Relaxed structures from a DFT study of the reaction SiHCl3(g) → SiCl3* + H* (dissociative adsorption; SiCl3 goes to the Si atom and H to the C atom) at two bonded surface atoms (bare Si and bare C) on otherwise H-covered 4H-SiC(11-20)

They can include metastable forms and reference structures, such as a clean host or a free molecule. Learned potentials proposed many of the starting structures, and made any amorphous part.

A slab (C40Cl3H31Si41), relaxed in r2SCAN+rVV10 with the first 32 atoms held:
115
Lattice="10.6518 0 0 0 10.0684 0 0 0 25" pbc="T T F"
H 0.185 2.021 6
H 5.511 2.021 6
H 3.736 4.538 6
H 9.062 4.538 6
H 1.59 7.055 6
H 6.916 7.055 6
H 3.365 9.572 6
H 8.691 9.572 6
H 3.172 2.25 6.335
H 8.498 2.25 6.335
H 1.397 4.767 6.335
H 6.723 4.767 6.335
H 3.929 7.284 6.335
H 9.255 7.284 6.335
H 0.379 9.801 6.335
H 5.704 9.801 6.335
Si 2.663 0 7.217
Si 7.989 0 7.217
C 2.663 1.89 7.217
C 7.989 1.89 7.217
Si 0.888 2.517 7.217
Si 6.213 2.517 7.217
C 0.888 4.407 7.217
C 6.213 4.407 7.217
Si 4.438 5.034 7.217
Si 9.764 5.034 7.217
C 4.438 6.924 7.217
C 9.764 6.924 7.217
Si 0.888 7.551 7.217
Si 6.213 7.551 7.217
C 0.888 9.441 7.217
C 6.213 9.441 7.217
Si 5.318 0.004 8.74
Si 10.641 0.005 8.738
C -0.001 1.895 8.744
C 5.325 1.895 8.743
Si 3.556 2.516 8.739
Si 8.88 2.521 8.74
C 3.55 4.399 8.747
C 8.882 4.402 8.744
Si 1.779 5.039 8.741
Si 7.112 5.037 8.738
C 1.776 6.929 8.744
C 7.102 6.929 8.742
Si 3.545 7.556 8.736
Si 8.871 7.555 8.739
C 3.546 9.436 8.745
C 8.872 9.436 8.745
Si 2.655 0.002 10.277
Si 7.983 0.004 10.28
C 2.663 1.895 10.275
C 7.991 1.896 10.275
Si 0.889 2.52 10.28
Si 6.217 2.523 10.281
C 0.888 4.407 10.276
C 6.23 4.411 10.27
Si 4.46 5.036 10.26
Si 9.762 5.037 10.282
C 4.437 6.927 10.273
C 9.761 6.929 10.276
Si 0.88 7.555 10.277
Si 6.216 7.554 10.281
C 0.881 9.441 10.275
C 6.209 9.439 10.274
Si 5.321 0.006 11.81
Si 10.641 0.004 11.812
C 5.326 1.885 11.814
C 10.65 1.892 11.817
Si 3.563 2.503 11.811
Si 8.879 2.525 11.814
C 3.525 4.392 11.832
C 8.881 4.403 11.82
Si 1.763 5.043 11.815
C 1.774 6.928 11.817
C 7.104 6.93 11.818
Si 3.536 7.567 11.797
Si 8.871 7.558 11.813
C 3.547 9.439 11.815
C 8.872 9.44 11.819
Si 7.109 5.034 11.855
Si 4.643 5.103 13.099
Si 2.654 0.009 13.341
Si 7.977 0.026 13.341
C 2.646 1.882 13.32
C 7.968 1.893 13.318
Si 0.892 2.525 13.339
Si 6.226 2.577 13.336
C 0.857 4.389 13.316
C 6.212 4.395 13.321
C 4.466 6.916 13.3
C 9.778 6.919 13.324
Si 0.876 7.56 13.339
C 0.908 9.421 13.315
C 6.232 9.425 13.315
Si 9.754 5.044 13.354
Si 6.234 7.566 13.351
H 3.171 2.241 14.213
H 8.473 2.269 14.216
H 1.364 4.751 14.219
H 3.939 7.204 14.215
H 9.268 7.295 14.219
H 0.393 9.77 14.22
H 5.72 9.78 14.22
H 0.208 2.057 14.582
H 5.534 2.073 14.568
H 9.091 4.576 14.602
H 1.577 7.092 14.576
H 6.911 7.118 14.598
H 3.343 9.605 14.579
H 8.662 9.624 14.581
Cl 3.59 4.5 15.757
H 6.437 4.951 16.02
Si 5.232 5.2 16.813
Cl 4.933 7.181 17.134
Cl 5.256 4.208 18.58

A slab (C40Cl3H31Si41), relaxed in r2SCAN+rVV10 with the first 32 atoms held:
115
Lattice="10.6518 0 0 0 10.0684 0 0 0 25" pbc="T T F"
H 0.185 2.021 6
H 5.511 2.021 6
H 3.736 4.538 6
H 9.062 4.538 6
H 1.59 7.055 6
H 6.916 7.055 6
H 3.365 9.572 6
H 8.691 9.572 6
H 3.172 2.25 6.335
H 8.498 2.25 6.335
H 1.397 4.767 6.335
H 6.723 4.767 6.335
H 3.929 7.284 6.335
H 9.255 7.284 6.335
H 0.379 9.801 6.335
H 5.704 9.801 6.335
Si 2.663 0 7.217
Si 7.989 0 7.217
C 2.663 1.89 7.217
C 7.989 1.89 7.217
Si 0.888 2.517 7.217
Si 6.213 2.517 7.217
C 0.888 4.407 7.217
C 6.213 4.407 7.217
Si 4.438 5.034 7.217
Si 9.764 5.034 7.217
C 4.438 6.924 7.217
C 9.764 6.924 7.217
Si 0.888 7.551 7.217
Si 6.213 7.551 7.217
C 0.888 9.441 7.217
C 6.213 9.441 7.217
Si 5.316 0.004 8.737
Si 10.643 0.004 8.738
C -0.001 1.895 8.743
C 5.324 1.894 8.74
Si 3.554 2.521 8.74
Si 8.881 2.521 8.739
C 8.881 4.402 8.745
Si 1.784 5.038 8.741
Si 7.109 5.039 8.737
C 1.776 6.929 8.741
C 7.102 6.929 8.741
Si 3.545 7.554 8.737
Si 8.873 7.556 8.738
C 3.546 9.436 8.744
C 8.872 9.436 8.744
C 3.555 4.402 8.757
Si 2.657 0.004 10.278
Si 7.983 0.003 10.278
C 2.664 1.898 10.274
C 7.988 1.895 10.273
Si 0.89 2.519 10.279
Si 6.216 2.518 10.273
C 0.896 4.406 10.278
C 6.216 4.405 10.271
Si 4.445 5.038 10.296
Si 9.772 5.037 10.278
C 4.437 6.927 10.271
C 9.764 6.93 10.273
Si 0.885 7.554 10.275
Si 6.211 7.554 10.275
C 0.883 9.441 10.273
C 6.208 9.44 10.272
Si 5.318 0.002 11.809
Si 10.643 0.004 11.81
C 5.322 1.891 11.805
C 10.647 1.892 11.813
Si 3.554 2.516 11.814
Si 8.88 2.523 11.809
C 8.878 4.404 11.812
Si 1.777 5.039 11.821
Si 7.112 5.039 11.798
C 1.778 6.926 11.81
C 7.106 6.927 11.808
Si 3.544 7.559 11.799
Si 8.872 7.559 11.807
C 3.548 9.437 11.812
C 8.873 9.44 11.814
C 3.551 4.403 11.867
Si 2.652 0.006 13.337
Si 7.984 0.017 13.341
C 2.64 1.874 13.307
C 7.969 1.889 13.319
Si 0.89 2.521 13.34
Si 6.217 2.522 13.324
C 0.854 4.386 13.314
C 6.207 4.388 13.303
Si 9.761 5.049 13.341
C 4.46 6.94 13.306
C 9.777 6.92 13.315
Si 0.877 7.557 13.331
Si 6.217 7.565 13.33
C 0.907 9.418 13.31
C 6.239 9.425 13.312
Si 4.474 5.073 13.379
H 3.149 2.225 14.21
H 8.47 2.263 14.22
H 1.35 4.736 14.229
H 6.754 4.715 14.195
H 3.961 7.349 14.191
H 9.275 7.293 14.215
H 0.398 9.763 14.219
H 5.725 9.765 14.221
H 5.499 2.049 14.543
H 0.195 2.045 14.571
H 9.071 4.585 14.579
H 1.565 7.081 14.561
H 6.894 7.083 14.571
H 3.341 9.613 14.577
H 8.672 9.62 14.579
Si 3.967 4.737 15.741
Cl 2.537 3.424 16.436
Cl 3.48 6.542 16.611
Cl 5.723 4.189 16.672

A slab (C40Cl3H31Si41), relaxed in r2SCAN+rVV10 with the first 32 atoms held:
115
Lattice="10.6518 0 0 0 10.0684 0 0 0 25" pbc="T T F"
H 0.185 2.021 6
H 5.511 2.021 6
H 3.736 4.538 6
H 9.062 4.538 6
H 1.59 7.055 6
H 6.916 7.055 6
H 3.365 9.572 6
H 8.691 9.572 6
H 3.172 2.25 6.335
H 8.498 2.25 6.335
H 1.397 4.767 6.335
H 6.723 4.767 6.335
H 3.929 7.284 6.335
H 9.255 7.284 6.335
H 0.379 9.801 6.335
H 5.704 9.801 6.335
Si 2.663 0 7.217
Si 7.989 0 7.217
C 2.663 1.89 7.217
C 7.989 1.89 7.217
Si 0.888 2.517 7.217
Si 6.213 2.517 7.217
C 0.888 4.407 7.217
C 6.213 4.407 7.217
Si 4.438 5.034 7.217
Si 9.764 5.034 7.217
C 4.438 6.924 7.217
C 9.764 6.924 7.217
Si 0.888 7.551 7.217
Si 6.213 7.551 7.217
C 0.888 9.441 7.217
C 6.213 9.441 7.217
Si 5.318 0.004 8.74
Si 10.641 0.004 8.738
C -0.001 1.895 8.744
C 5.325 1.895 8.743
Si 3.556 2.516 8.739
Si 8.88 2.521 8.74
C 3.55 4.399 8.748
C 8.882 4.402 8.744
Si 1.779 5.039 8.741
Si 7.112 5.037 8.738
C 1.776 6.929 8.744
C 7.102 6.929 8.742
Si 3.545 7.556 8.736
Si 8.871 7.555 8.739
C 3.546 9.436 8.745
C 8.872 9.436 8.745
Si 2.655 0.002 10.277
Si 7.983 0.004 10.28
C 2.663 1.895 10.275
C 7.991 1.896 10.275
Si 0.889 2.519 10.28
Si 6.217 2.523 10.281
C 0.888 4.407 10.276
C 6.23 4.411 10.269
Si 4.46 5.036 10.26
Si 9.762 5.037 10.282
C 4.437 6.927 10.273
C 9.761 6.929 10.276
Si 0.88 7.555 10.277
Si 6.216 7.554 10.28
C 0.881 9.441 10.275
C 6.209 9.439 10.273
Si 5.321 0.006 11.81
Si 10.641 0.004 11.812
C 5.326 1.885 11.814
C 10.65 1.892 11.817
Si 3.563 2.503 11.811
Si 8.879 2.525 11.814
C 3.526 4.392 11.832
C 8.881 4.403 11.82
Si 1.764 5.043 11.815
C 1.774 6.928 11.816
C 7.104 6.931 11.817
Si 3.536 7.567 11.797
Si 8.871 7.558 11.813
C 3.547 9.439 11.815
C 8.873 9.44 11.819
Si 7.108 5.034 11.855
Si 4.643 5.102 13.1
Si 2.653 0.009 13.341
Si 7.976 0.026 13.341
C 2.645 1.882 13.319
C 7.968 1.893 13.318
Si 0.892 2.525 13.339
Si 6.226 2.577 13.336
C 0.856 4.389 13.316
C 6.213 4.396 13.321
C 4.466 6.916 13.3
C 9.778 6.919 13.324
Si 0.876 7.559 13.339
C 0.908 9.42 13.315
C 6.232 9.426 13.315
Si 9.753 5.044 13.354
Si 6.234 7.566 13.35
H 3.17 2.24 14.213
H 8.473 2.268 14.216
H 1.364 4.751 14.219
H 3.938 7.206 14.214
H 9.268 7.295 14.219
H 0.393 9.769 14.22
H 5.72 9.78 14.219
H 0.208 2.057 14.582
H 5.534 2.074 14.567
H 9.09 4.576 14.601
H 1.577 7.092 14.576
H 6.911 7.119 14.597
H 3.343 9.605 14.578
H 8.662 9.624 14.581
Cl 3.598 4.498 15.751
H 6.439 4.998 15.993
Si 5.237 5.221 16.798
Cl 4.903 7.195 17.134
Cl 5.293 4.219 18.559
